Relaxed structures from a DFT study of interstitial H in amorphous Ga-Zn oxide (Ga:Zn = 5:1)

They can include metastable forms and reference structures, such as a clean host or a free molecule. Learned potentials proposed many of the starting structures, and made any amorphous part.

A periodic cell (Ga60HO102Zn12, charge +1), relaxed in r2SCAN:
175
Lattice="12.7802 0 0 0 12.7802 0 0 0 12.7802" pbc="T T T"
O 9.957 12.54 0.048
O 0.705 2.717 0.121
Ga 9.311 10.752 0.2
Ga 0.564 7.99 0.393
Ga 5.079 8.542 0.421
O 0.288 9.832 0.376
Zn 8.293 7.349 0.542
O 3.013 1.438 0.565
O 10.874 4.428 0.582
O 5.787 12.759 0.569
Ga 1.224 11.325 0.669
Ga 11.788 2.8 0.805
O 6.945 4.189 0.792
O 2.594 4.837 0.871
O 9.488 9.066 0.905
Ga 3.987 12.719 0.873
O 8.539 1.673 1.159
O 4.587 7.018 1.249
Ga 5.763 5.552 1.31
O 2.042 7.741 1.407
Zn 2.198 3.058 1.504
O 12.07 7.21 1.511
O 8.238 11.698 1.718
O 11.307 1.355 1.869
Ga 9.684 0.307 1.971
Ga 7.59 3.009 1.989
Ga 3.127 6.165 2.022
Ga 10.546 8.16 2.043
O 5.309 9.513 2.014
O 9.725 6.468 2.141
Ga 6.705 0.076 2.157
Ga 11.421 5.468 2.174
O 7.106 6.599 2.211
O 1.154 12.299 2.206
O 12.411 3.857 2.413
O 10.888 11.609 2.485
O 3.939 12.23 2.634
O 6.311 1.855 2.718
O 4.596 5.059 2.728
Ga 12.294 0.014 2.801
Ga 1.725 8.311 3.128
Ga 4.239 10.484 3.141
O 8.543 4.032 3.216
Zn 6.164 8.085 3.204
Ga 8.425 5.907 3.346
Zn 7.911 10.605 3.348
O 2.048 2.335 3.362
Zn 2.436 0.336 3.541
O 2.568 9.86 3.55
O 9.086 0.919 3.714
O 2.298 6.588 3.659
O 10.564 8.818 3.764
O 6.592 11.978 3.763
Ga 0.076 2.865 3.887
O 7.786 8.855 3.93
O 11.513 5.955 4.071
Ga 10.897 10.634 4.075
O 0.347 8.751 4.196
O 12.495 1.121 4.253
Zn 9.476 2.711 4.264
Ga 5.601 1.991 4.434
Ga 4.863 5.353 4.544
O 5.047 7.251 4.595
O 4.506 3.433 4.685
O 12.39 11.405 4.708
Ga 11.852 7.639 4.857
O 4.918 10.198 4.865
O 9.318 10.999 4.932
O 4.583 0.597 5.035
Ga 2.693 3.21 4.955
O 0.983 4.054 5.033
H 6.902 4.098 4.959
O 6.702 5.064 5.028
O 8.809 6.652 5.049
O 11.095 3.348 5.058
Zn 1.293 10.388 5.068
Ga 8.806 0.009 5.292
O 7.127 2.373 5.41
Ga 8.943 8.594 5.358
O 1.884 12.432 5.356
Ga 2.024 6.43 5.468
Ga 5.646 11.857 5.452
Ga 12.155 4.955 5.581
Ga 4.455 8.577 5.742
Ga 0.033 0.127 5.853
O 3.378 5.241 5.963
O 0.287 6.554 6.012
O 2.641 8.074 6.105
O 10.718 8.267 6.237
O 7.318 12.222 6.325
O 9.889 0.975 6.444
O 2.765 2.156 6.443
Ga 7.939 5.757 6.369
Ga 3.227 0.328 6.492
O 12.743 1.807 6.792
Ga 11.056 2.62 6.825
O 8.018 9.215 6.9
Ga 7.058 2.975 7.109
O 1.019 10.117 7.072
O 4.553 11.939 7.084
O 8.488 4.226 7.189
O 11.649 4.424 7.324
O 11.843 12.167 7.342
O 4.947 8.748 7.415
Ga 7.909 10.96 7.525
O 5.613 4.045 7.676
Ga 3.819 4.609 7.69
O 7.122 6.719 7.688
Ga 1.777 8.574 7.672
Ga 1.424 2.156 7.855
Ga 11.243 8.052 8.006
O 2.068 0.382 8.068
Ga 6.589 8.553 8.11
Ga 10.382 0.251 8.205
Ga 12.517 10.756 8.24
O 2.327 3.795 8.356
O 0.253 7.726 8.436
O 10.389 2.204 8.542
O 7.645 2.133 8.598
O 6.569 10.531 8.734
O 9.207 11.621 8.655
Ga 6.175 5.557 8.791
O 10.393 6.659 8.847
Ga 5.052 11.58 8.817
O 4.391 5.925 8.904
O 11.111 9.67 8.88
Ga 11.572 5.25 8.965
Zn 8.858 3.638 9.181
O 2.571 8.203 9.273
O 0.426 2.543 9.596
Ga 2.036 12.187 9.602
O 5.255 0.407 9.724
O 3.471 11.004 9.665
O 8.416 8.746 9.779
O 0.635 11.019 9.843
O 11.275 0.336 9.943
O 0.396 5.406 9.891
O 5.885 7.978 9.855
Ga 6.713 1.47 9.977
Ga 1.529 3.974 10.033
O 7.431 5.091 10.016
Ga 9.57 10.263 9.981
Ga 11.447 2.26 10.102
Zn 8.815 6.857 10.054
Ga 1.209 7.102 10.072
Ga 4.076 7.473 10.105
O 10.619 4.191 10.184
O 2.47 0.758 10.758
Zn 4.04 1.883 10.759
O 5.758 2.735 10.927
Ga 6.917 9.224 10.95
O 2.749 6.337 10.98
O 7.913 0.66 11.095
O 2.887 3.492 11.13
Zn 12.557 9.764 11.116
O 0.215 7.898 11.386
Ga 3.842 10.417 11.363
O 5.652 10.61 11.361
O 10.824 10.608 11.395
O 8.232 10.624 11.48
O 8.527 3.362 11.568
Ga 6.72 4.151 11.628
Ga 11.379 12.443 11.63
O 3.871 8.647 11.774
Zn 6.814 12.043 11.835
O 10.916 2.023 11.913
Ga 9.844 4.683 11.886
O 9.138 6.347 11.881
Ga 3.458 5.004 12.015
O 5.269 5.29 12.149
Ga 1.508 1.26 12.21
Ga 9.057 1.615 12.152
O 0.316 12.575 12.341
O 6.782 8.28 12.553
O 3.001 11.338 12.774

A periodic cell (Ga60HO102Zn12, charge +1), relaxed in HSE06:
175
Lattice="12.7802 0 0 0 12.7802 0 0 0 12.7802" pbc="T T T"
O 0.703 2.7 0.126
O 9.968 12.53 0.056
Ga 9.314 10.752 0.204
Ga 0.559 7.987 0.393
Ga 5.078 8.532 0.428
O 0.307 9.828 0.361
Zn 8.295 7.37 0.526
O 3.01 1.422 0.564
O 10.893 4.44 0.568
O 5.782 12.743 0.589
Ga 1.227 11.324 0.657
Ga 11.787 2.806 0.799
O 6.921 4.173 0.801
O 2.611 4.829 0.873
O 9.5 9.071 0.913
Ga 3.984 12.711 0.881
O 8.541 1.677 1.161
O 4.575 7.001 1.222
Ga 5.759 5.547 1.312
O 2.024 7.724 1.418
Zn 2.203 3.048 1.493
O 12.062 7.213 1.507
O 8.24 11.706 1.725
O 11.297 1.364 1.863
Ga 9.677 0.308 1.972
Ga 7.575 2.999 1.992
Ga 3.128 6.161 2.022
O 5.29 9.489 2.026
O 9.732 6.464 2.15
Ga 10.544 8.156 2.053
Ga 6.702 0.068 2.171
Ga 11.428 5.473 2.17
O 7.109 6.598 2.2
O 1.135 12.284 2.198
O 12.391 3.852 2.416
O 10.887 11.622 2.499
O 3.917 12.209 2.632
O 6.312 1.841 2.733
O 4.601 5.079 2.735
Ga 12.285 0.028 2.782
Ga 1.734 8.303 3.135
O 8.525 4.029 3.214
Zn 6.179 8.082 3.217
Ga 4.24 10.476 3.153
Ga 8.424 5.901 3.333
O 2.032 2.32 3.353
Zn 7.925 10.617 3.375
Zn 2.415 0.316 3.537
O 2.572 9.846 3.561
O 9.08 0.927 3.716
O 2.316 6.588 3.665
O 10.576 8.824 3.765
O 6.566 11.953 3.754
Ga 0.072 2.858 3.882
O 7.805 8.855 3.934
O 11.52 5.951 4.072
Ga 10.9 10.637 4.079
O 12.493 1.111 4.244
Zn 9.502 2.721 4.233
O 0.353 8.732 4.197
Ga 5.581 1.998 4.44
Ga 4.848 5.359 4.551
O 5.05 7.256 4.601
O 4.475 3.435 4.661
O 12.385 11.39 4.733
Ga 2.678 3.182 4.941
Ga 11.858 7.629 4.858
O 4.911 10.199 4.877
O 9.326 11.02 4.925
O 4.58 0.594 5.032
O 0.987 4.043 5.021
H 6.87 4.088 4.986
O 6.673 5.051 5.049
O 8.784 6.634 5.043
O 11.107 3.341 5.059
Zn 1.284 10.375 5.073
Ga 8.82 0.02 5.296
O 7.084 2.385 5.431
Ga 8.941 8.565 5.364
O 1.879 12.428 5.36
Ga 2.035 6.435 5.471
Ga 5.644 11.86 5.453
Ga 12.167 4.948 5.576
Ga 4.451 8.578 5.743
Ga 0.033 0.121 5.848
O 3.389 5.26 5.977
O 0.298 6.541 6.004
O 2.642 8.076 6.114
O 10.714 8.239 6.234
O 7.328 12.213 6.309
O 9.899 0.976 6.448
O 2.761 2.146 6.433
Ga 7.91 5.752 6.367
Ga 3.224 0.322 6.488
O 12.752 1.804 6.781
Ga 11.072 2.615 6.825
O 8.024 9.21 6.897
Ga 7.044 2.982 7.125
O 1.017 10.109 7.081
O 4.559 11.953 7.085
O 8.466 4.234 7.194
O 11.65 4.424 7.317
O 4.95 8.736 7.41
O 11.855 12.178 7.355
Ga 7.915 10.957 7.513
O 5.606 4.052 7.694
Ga 3.82 4.625 7.697
O 7.12 6.72 7.692
Ga 1.778 8.573 7.677
Ga 1.429 2.151 7.846
Ga 11.254 8.05 8.003
O 2.075 0.386 8.068
Ga 6.584 8.557 8.107
Ga 10.388 0.252 8.207
Ga 12.519 10.759 8.24
O 2.343 3.779 8.354
O 0.259 7.721 8.433
O 10.398 2.201 8.537
O 7.64 2.146 8.61
O 9.213 11.616 8.644
O 6.567 10.536 8.706
Ga 6.177 5.562 8.799
O 10.412 6.659 8.849
Ga 5.058 11.593 8.818
O 4.396 5.931 8.913
O 11.115 9.67 8.864
Ga 11.58 5.245 8.96
Zn 8.855 3.654 9.173
O 2.57 8.201 9.275
O 0.417 2.55 9.582
Ga 2.039 12.193 9.6
O 5.259 0.426 9.705
O 3.477 11.022 9.668
O 8.419 8.761 9.79
O 0.639 11.025 9.838
O 0.409 5.403 9.876
O 5.886 7.994 9.853
O 11.262 0.343 9.952
Ga 6.716 1.475 9.985
Ga 1.53 3.965 10.019
O 7.426 5.09 10.023
Ga 9.573 10.268 9.977
Ga 11.444 2.26 10.1
Zn 8.838 6.875 10.056
Ga 1.216 7.099 10.075
Ga 4.079 7.485 10.103
O 10.618 4.194 10.178
O 2.459 0.77 10.749
Zn 4.036 1.896 10.742
O 5.762 2.731 10.938
Ga 6.913 9.239 10.946
O 2.759 6.353 10.987
O 7.911 0.675 11.111
O 2.884 3.508 11.124
Zn 12.563 9.762 11.112
O 5.662 10.639 11.318
O 0.222 7.892 11.387
Ga 3.858 10.432 11.36
O 10.828 10.608 11.381
O 8.239 10.63 11.489
O 8.528 3.38 11.589
Ga 6.717 4.149 11.632
Ga 11.376 12.438 11.629
O 3.893 8.668 11.772
O 10.907 2.032 11.909
Ga 9.851 4.691 11.882
O 9.147 6.353 11.879
Zn 6.828 12.048 11.857
Ga 3.46 5.013 12.013
Ga 1.509 1.25 12.212
Ga 9.055 1.634 12.157
O 5.271 5.281 12.152
O 0.314 12.572 12.336
O 6.779 8.306 12.552
O 3.002 11.346 12.764

A periodic cell (Ga60HO102Zn12, charge -1), relaxed in r2SCAN:
175
Lattice="12.7802 0 0 0 12.7802 0 0 0 12.7802" pbc="T T T"
O 9.991 12.5 0.1
O 0.738 2.771 0.184
Ga 9.229 10.751 0.219
O 0.26 9.98 0.4
Ga 0.614 8.156 0.501
O 5.745 12.57 0.522
O 3.027 1.546 0.613
O 10.987 4.562 0.564
Zn 8.183 7.394 0.587
Ga 4.989 8.599 0.576
Ga 1.192 11.481 0.681
Ga 11.814 2.894 0.828
O 2.648 4.96 0.764
Ga 3.965 0.029 0.9
O 6.779 3.979 0.895
O 9.441 9.063 0.917
O 8.492 1.57 1.128
O 4.628 6.986 1.294
Ga 5.75 5.469 1.352
Zn 2.305 3.184 1.464
O 12.044 7.332 1.509
O 2.079 7.866 1.513
O 8.234 11.625 1.804
Ga 9.642 0.269 1.971
O 11.197 1.548 2.006
Ga 3.138 6.201 2.033
Ga 7.603 2.877 2.059
Ga 10.481 8.196 2.109
Ga 6.651 12.658 2.117
Ga 11.462 5.581 2.209
O 7.141 6.527 2.165
O 5.314 9.454 2.21
O 1.103 12.455 2.223
O 9.755 6.475 2.282
O 12.417 3.947 2.474
O 10.92 11.691 2.506
O 3.875 12.281 2.65
O 6.37 1.631 2.749
O 4.543 5.01 2.768
Ga 12.259 0.143 2.882
O 8.798 3.911 3.01
Zn 6.201 7.989 3.272
Ga 1.903 8.403 3.273
Ga 4.45 10.613 3.346
O 2.139 2.494 3.417
Ga 8.368 5.722 3.393
Zn 2.414 0.388 3.585
O 2.281 6.588 3.634
Zn 7.874 10.605 3.57
O 9.172 0.96 3.685
Zn 10.102 2.655 3.72
O 2.714 9.969 3.724
O 6.27 11.711 3.683
O 10.578 8.938 3.811
Ga 0.271 3.04 3.947
O 7.84 8.784 3.961
O 11.728 6.093 4.113
Ga 10.812 10.784 4.136
O 0.4 8.898 4.15
O 12.59 1.288 4.278
Ga 5.712 1.764 4.472
Ga 5.124 5.208 4.545
O 5.095 7.153 4.647
O 4.755 3.268 4.652
O 6.969 5.073 4.728
O 12.342 11.559 4.73
Ga 11.951 7.784 4.856
Ga 2.924 3.296 4.976
O 9.244 11.226 4.952
O 4.57 0.477 5.144
O 11.21 3.486 5.065
O 1.108 4.267 5.107
O 9.026 6.536 5.05
Zn 1.264 10.492 5.098
O 4.955 10.069 5.159
Ga 8.649 0.315 5.342
Ga 9.012 8.401 5.334
Ga 2.137 6.161 5.401
O 1.854 12.52 5.436
O 7.266 1.805 5.476
Ga 12.198 5.09 5.66
Ga 5.555 11.747 5.732
Ga 4.426 8.392 5.847
Ga 12.775 0.248 5.905
O 3.528 4.996 5.887
O 2.649 7.892 6.023
O 0.453 6.706 6.089
Ga 7.979 5.592 6.22
O 10.764 8.282 6.239
O 7.276 12.123 6.323
O 9.9 1.063 6.498
O 2.855 2.267 6.511
Ga 3.213 0.388 6.598
O 12.677 1.923 6.816
Ga 10.958 2.787 6.824
O 8.126 9.083 6.887
Ga 7.289 2.837 6.953
O 8.704 4.087 7.023
O 0.74 9.82 6.984
O 5.866 3.985 7.295
O 4.466 11.963 7.299
O 11.682 4.578 7.383
Ga 1.314 8.099 7.366
Ga 7.981 10.857 7.426
O 11.859 12.216 7.396
O 7.253 6.58 7.619
O 4.939 8.193 7.562
Ga 3.9 4.014 7.718
Ga 1.333 2.262 7.887
O 1.971 0.476 8.082
Ga 10.996 8.058 8.058
Ga 6.706 8.418 8.12
Ga 10.369 0.313 8.23
O 2.056 3.98 8.243
Ga 12.47 10.71 8.206
O 12.695 7.436 8.545
O 6.5 10.373 8.453
O 7.737 2.149 8.579
O 10.427 2.307 8.572
Ga 6.276 5.321 8.584
O 9.161 11.635 8.63
H 4.202 2.641 8.694
O 4.476 5.547 8.749
O 10.182 6.641 8.876
O 2.405 7.962 8.883
O 11.018 9.693 8.873
Ga 11.659 5.493 9.021
Ga 5.089 11.468 9.009
Zn 8.943 3.719 9.105
Ga 4.132 7.332 9.27
Ga 1.991 12.269 9.627
O 0.431 2.546 9.714
O 3.365 11.03 9.719
O 5.88 7.862 9.84
O 8.331 8.748 9.785
O 0.569 11.084 9.803
O 5.455 0.288 9.859
O 7.48 5.003 9.926
O 11.163 0.425 9.991
Ga 6.798 1.51 9.952
Ga 1.517 4.028 10.031
Ga 9.497 10.299 10
O 0.397 5.458 10.149
Zn 8.631 6.786 10.068
Ga 11.43 2.363 10.159
O 10.661 4.301 10.214
Ga 1.325 7.109 10.169
Zn 4.048 2.106 10.338
O 2.538 0.87 10.717
O 3.007 6.504 10.796
O 5.823 2.741 10.908
Ga 6.814 9.165 10.947
O 5.589 10.625 10.972
O 7.993 0.693 11.086
O 2.922 3.627 11.095
Zn 12.574 9.828 11.137
Ga 3.777 10.481 11.431
O 10.801 10.618 11.368
O 0.403 8.026 11.453
O 8.166 10.647 11.482
Zn 6.712 12.098 11.644
Ga 11.368 12.45 11.63
O 8.561 3.443 11.701
Ga 6.754 4.117 11.682
Ga 9.881 4.774 11.913
Ga 3.571 5.173 11.907
O 8.997 6.363 11.928
O 10.922 2.088 11.983
Ga 1.583 1.378 12.171
Ga 9.071 1.671 12.171
O 5.388 5.319 12.171
O 3.68 8.886 12.158
O 0.318 12.699 12.292
O 6.695 8.429 12.627
O 2.925 11.56 12.736

A periodic cell (Ga60HO102Zn12, charge -1), relaxed in HSE06:
175
Lattice="12.7802 0 0 0 12.7802 0 0 0 12.7802" pbc="T T T"
O 9.999 12.489 0.112
O 0.735 2.754 0.187
Ga 9.218 10.759 0.233
O 0.273 9.972 0.388
Ga 0.603 8.148 0.495
O 5.738 12.57 0.537
O 3.023 1.534 0.616
O 10.996 4.569 0.557
Zn 8.186 7.407 0.573
Ga 4.995 8.595 0.581
Ga 1.189 11.475 0.673
Ga 11.814 2.902 0.824
O 2.661 4.956 0.761
Ga 3.96 0.021 0.912
O 6.757 3.968 0.902
O 9.444 9.072 0.926
O 8.506 1.582 1.131
O 4.621 6.978 1.274
Ga 5.748 5.469 1.353
Zn 2.307 3.178 1.455
O 12.034 7.332 1.506
O 2.056 7.846 1.515
O 8.233 11.639 1.811
Ga 9.64 0.278 1.976
O 11.2 1.553 1.996
Ga 3.138 6.2 2.026
Ga 7.595 2.873 2.055
Ga 10.477 8.194 2.114
Ga 6.643 12.649 2.129
Ga 11.46 5.584 2.208
O 7.141 6.529 2.159
O 5.305 9.438 2.22
O 1.092 12.446 2.213
O 9.757 6.474 2.29
O 12.404 3.946 2.478
O 10.923 11.71 2.521
O 3.862 12.261 2.653
O 6.385 1.619 2.764
O 4.545 5.025 2.767
Ga 12.256 0.164 2.858
O 8.778 3.914 3.011
Zn 6.21 7.99 3.285
Ga 1.894 8.39 3.269
O 2.136 2.494 3.416
Ga 8.361 5.725 3.39
Ga 4.44 10.597 3.351
Zn 2.398 0.376 3.583
O 2.293 6.585 3.632
Zn 7.883 10.618 3.588
O 9.175 0.967 3.692
Zn 10.084 2.671 3.731
O 2.71 9.945 3.728
O 6.259 11.696 3.681
O 10.586 8.945 3.805
Ga 0.272 3.034 3.941
O 7.843 8.795 3.974
O 11.718 6.087 4.119
Ga 10.824 10.787 4.135
O 0.399 8.873 4.155
O 12.602 1.277 4.269
Ga 5.718 1.768 4.481
Ga 5.115 5.212 4.54
O 4.752 3.267 4.633
O 6.955 5.081 4.725
O 5.095 7.155 4.655
O 12.349 11.541 4.75
Ga 11.94 7.775 4.855
O 9.259 11.236 4.946
Ga 2.926 3.287 4.972
O 9.002 6.54 5.048
O 4.582 0.478 5.146
O 11.218 3.47 5.071
O 1.106 4.261 5.098
Zn 1.259 10.47 5.104
O 4.936 10.073 5.165
Ga 8.661 0.315 5.348
Ga 9.001 8.399 5.346
Ga 2.135 6.155 5.393
O 1.861 12.512 5.44
O 7.26 1.797 5.498
Ga 12.203 5.081 5.655
Ga 5.557 11.747 5.728
Ga 4.415 8.391 5.846
Ga 0.006 0.233 5.899
O 3.523 4.987 5.876
O 2.647 7.873 6.032
O 0.454 6.694 6.082
Ga 7.954 5.601 6.215
O 10.753 8.272 6.234
O 7.285 12.103 6.308
O 9.909 1.054 6.506
O 2.862 2.262 6.503
Ga 3.22 0.387 6.593
O 12.7 1.908 6.807
Ga 10.996 2.768 6.827
O 8.118 9.088 6.895
Ga 7.284 2.842 6.963
O 8.674 4.107 7.026
O 0.736 9.8 6.993
O 5.859 3.984 7.303
O 4.478 11.974 7.297
O 11.685 4.573 7.378
Ga 1.306 8.079 7.365
Ga 7.977 10.859 7.438
O 11.876 12.217 7.407
O 7.233 6.587 7.613
O 4.929 8.203 7.559
Ga 3.902 4.02 7.718
Ga 1.348 2.252 7.882
O 1.99 0.477 8.084
Ga 10.995 8.057 8.052
Ga 6.69 8.426 8.115
Ga 10.381 0.306 8.232
O 2.064 3.966 8.239
Ga 12.475 10.704 8.206
O 12.684 7.412 8.531
O 6.497 10.379 8.456
O 7.737 2.166 8.587
O 10.438 2.305 8.563
Ga 6.277 5.323 8.584
O 9.169 11.627 8.63
H 4.203 2.634 8.683
O 4.479 5.554 8.74
O 10.185 6.641 8.867
O 2.396 7.942 8.879
O 11.024 9.687 8.866
Ga 11.668 5.502 9.009
Ga 5.093 11.481 9.007
Zn 8.952 3.74 9.081
Ga 4.131 7.335 9.258
Ga 1.996 12.273 9.626
O 0.423 2.551 9.698
O 3.377 11.045 9.728
O 5.873 7.881 9.83
O 8.333 8.76 9.8
O 0.582 11.082 9.794
O 5.475 0.291 9.857
O 7.477 5.01 9.924
O 11.154 0.433 9.997
Ga 6.804 1.519 9.956
Ga 1.514 4.019 10.021
Ga 9.501 10.298 10.005
O 0.408 5.454 10.135
Zn 8.642 6.797 10.07
Ga 11.427 2.367 10.154
O 10.663 4.306 10.206
Ga 1.336 7.098 10.18
Zn 4.045 2.119 10.35
O 2.522 0.881 10.715
O 3.021 6.519 10.8
O 5.827 2.744 10.907
Ga 6.812 9.177 10.943
O 5.595 10.634 10.977
O 7.991 0.715 11.102
O 2.923 3.648 11.083
Zn 12.58 9.825 11.131
O 0.404 8.017 11.449
Ga 3.789 10.495 11.435
O 10.809 10.622 11.354
O 8.172 10.657 11.492
Ga 11.358 12.445 11.629
O 8.558 3.466 11.722
Ga 6.752 4.118 11.685
Zn 6.714 12.11 11.652
Ga 9.891 4.782 11.906
Ga 3.576 5.183 11.905
O 9.018 6.373 11.925
O 10.913 2.104 11.977
Ga 1.578 1.358 12.183
Ga 9.07 1.697 12.175
O 5.391 5.313 12.172
O 3.683 8.917 12.184
O 0.31 12.691 12.29
O 6.691 8.436 12.618
O 2.919 11.574 12.729

A periodic cell (Ga60O102Zn12), relaxed in r2SCAN:
174
Lattice="12.7802 0 0 0 12.7802 0 0 0 12.7802" pbc="T T T"
O 9.971 12.511 0.09
O 0.748 2.718 0.223
Ga 9.249 10.745 0.232
O 0.242 9.93 0.401
O 3.132 1.565 0.474
Ga 0.586 8.106 0.476
O 10.985 4.545 0.567
Zn 8.188 7.394 0.589
Ga 5.004 8.605 0.567
O 5.748 12.592 0.56
O 2.649 4.961 0.735
Ga 1.182 11.413 0.708
Ga 11.809 2.881 0.842
Ga 3.961 0.005 0.929
O 6.802 3.996 0.889
O 9.446 9.058 0.925
O 8.5 1.585 1.134
Ga 5.763 5.486 1.341
O 4.635 7.002 1.302
Zn 2.35 3.173 1.427
O 12.039 7.305 1.518
O 2.073 7.855 1.464
O 8.233 11.637 1.808
Ga 9.642 0.275 1.977
O 11.197 1.539 2.023
Ga 3.131 6.207 1.996
Ga 7.611 2.892 2.063
Ga 10.483 8.185 2.112
Ga 11.445 5.564 2.211
O 7.135 6.536 2.183
O 5.321 9.478 2.194
O 1.115 12.473 2.195
Ga 6.66 12.685 2.153
O 9.745 6.47 2.286
O 12.414 3.941 2.472
O 10.92 11.687 2.496
O 4.534 4.996 2.731
O 3.871 12.288 2.673
O 6.368 1.664 2.766
Ga 12.266 0.131 2.882
O 8.79 3.921 3.038
Ga 1.871 8.405 3.215
Zn 6.196 8.016 3.268
Ga 4.425 10.601 3.336
O 2.162 2.484 3.375
Ga 8.364 5.733 3.409
Zn 2.397 0.37 3.608
O 2.269 6.594 3.59
Zn 7.887 10.613 3.563
O 9.151 0.962 3.693
Zn 10.079 2.655 3.749
O 2.684 9.963 3.676
O 6.288 11.726 3.706
O 10.573 8.932 3.81
Ga 0.282 3.027 3.925
O 7.83 8.796 3.973
O 11.704 6.077 4.117
O 0.39 8.871 4.144
Ga 10.813 10.779 4.128
O 12.644 1.272 4.274
Ga 5.714 1.806 4.49
Ga 5.119 5.247 4.481
O 5.073 7.175 4.635
O 4.752 3.314 4.692
O 12.352 11.553 4.706
O 6.94 5.079 4.754
Ga 11.921 7.777 4.852
Ga 2.914 3.264 4.956
O 9.254 11.221 4.954
O 4.582 0.497 5.132
O 11.225 3.453 5.073
O 1.124 4.255 5.091
O 9.004 6.547 5.068
O 4.923 10.086 5.135
Zn 1.258 10.457 5.093
Ga 2.091 6.199 5.344
Ga 8.994 8.42 5.349
Ga 8.659 0.314 5.356
O 1.87 12.474 5.439
O 7.254 1.832 5.513
Ga 12.187 5.071 5.647
Ga 5.582 11.759 5.69
Ga 4.402 8.415 5.841
Ga 0.019 0.22 5.902
O 3.497 5.058 5.853
O 2.631 7.89 6.024
O 0.43 6.695 6.08
Ga 7.941 5.629 6.236
O 10.744 8.287 6.242
O 7.291 12.134 6.331
O 9.933 1.052 6.494
O 2.862 2.233 6.488
Ga 3.241 0.357 6.58
O 12.738 1.896 6.82
Ga 11.035 2.739 6.833
O 8.099 9.095 6.904
Ga 7.221 2.816 7.019
O 0.709 9.793 6.972
O 8.555 4.13 7.104
O 4.508 11.956 7.279
O 11.706 4.55 7.377
Ga 1.288 8.082 7.365
O 11.876 12.204 7.396
O 5.704 3.822 7.545
Ga 7.979 10.874 7.451
Ga 3.875 4.314 7.564
O 7.157 6.588 7.616
O 4.905 8.307 7.568
Ga 1.402 2.201 7.896
O 2.022 0.431 8.083
Ga 10.975 8.037 8.058
Ga 6.679 8.452 8.124
Ga 10.383 0.303 8.232
Ga 12.463 10.69 8.204
O 2.297 3.812 8.359
O 12.668 7.378 8.534
O 6.524 10.419 8.518
O 7.744 2.114 8.615
O 10.438 2.306 8.566
Ga 6.257 5.325 8.646
O 9.186 11.628 8.64
O 4.466 5.686 8.7
O 10.165 6.606 8.857
O 2.367 7.989 8.891
O 11.027 9.664 8.89
Ga 11.685 5.489 9.007
Ga 5.088 11.515 9.015
Zn 8.948 3.709 9.118
Ga 4.117 7.446 9.279
Ga 1.991 12.23 9.623
O 0.446 2.549 9.675
O 3.381 11.018 9.725
O 5.316 0.391 9.838
O 5.864 7.925 9.845
O 8.341 8.746 9.799
O 0.568 11.055 9.801
O 11.182 0.425 9.988
Ga 6.748 1.508 9.964
O 7.469 5.016 9.961
Ga 9.507 10.284 10.005
Ga 1.574 3.963 10.084
O 0.468 5.407 10.092
Zn 8.656 6.801 10.093
Ga 11.445 2.366 10.153
O 10.69 4.299 10.214
Ga 1.332 7.083 10.174
O 2.451 0.847 10.736
O 3.025 6.53 10.797
Zn 4.068 1.922 10.932
O 5.796 2.769 10.919
Ga 6.822 9.201 10.951
O 5.607 10.691 11.008
O 7.939 0.699 11.11
O 3.003 3.622 11.124
Zn 12.565 9.8 11.127
O 0.361 7.98 11.434
Ga 3.796 10.497 11.442
O 10.802 10.608 11.379
O 8.182 10.642 11.497
Ga 11.35 12.437 11.624
O 8.574 3.427 11.672
Ga 6.778 4.132 11.691
Zn 6.768 12.078 11.743
Ga 9.893 4.761 11.907
Ga 3.603 5.206 11.9
O 9.006 6.348 11.942
O 10.935 2.079 11.98
O 3.71 8.886 12.131
Ga 1.516 1.282 12.227
Ga 9.073 1.657 12.169
O 5.415 5.348 12.17
O 0.285 12.631 12.327
O 6.708 8.435 12.622
O 2.915 11.548 12.758
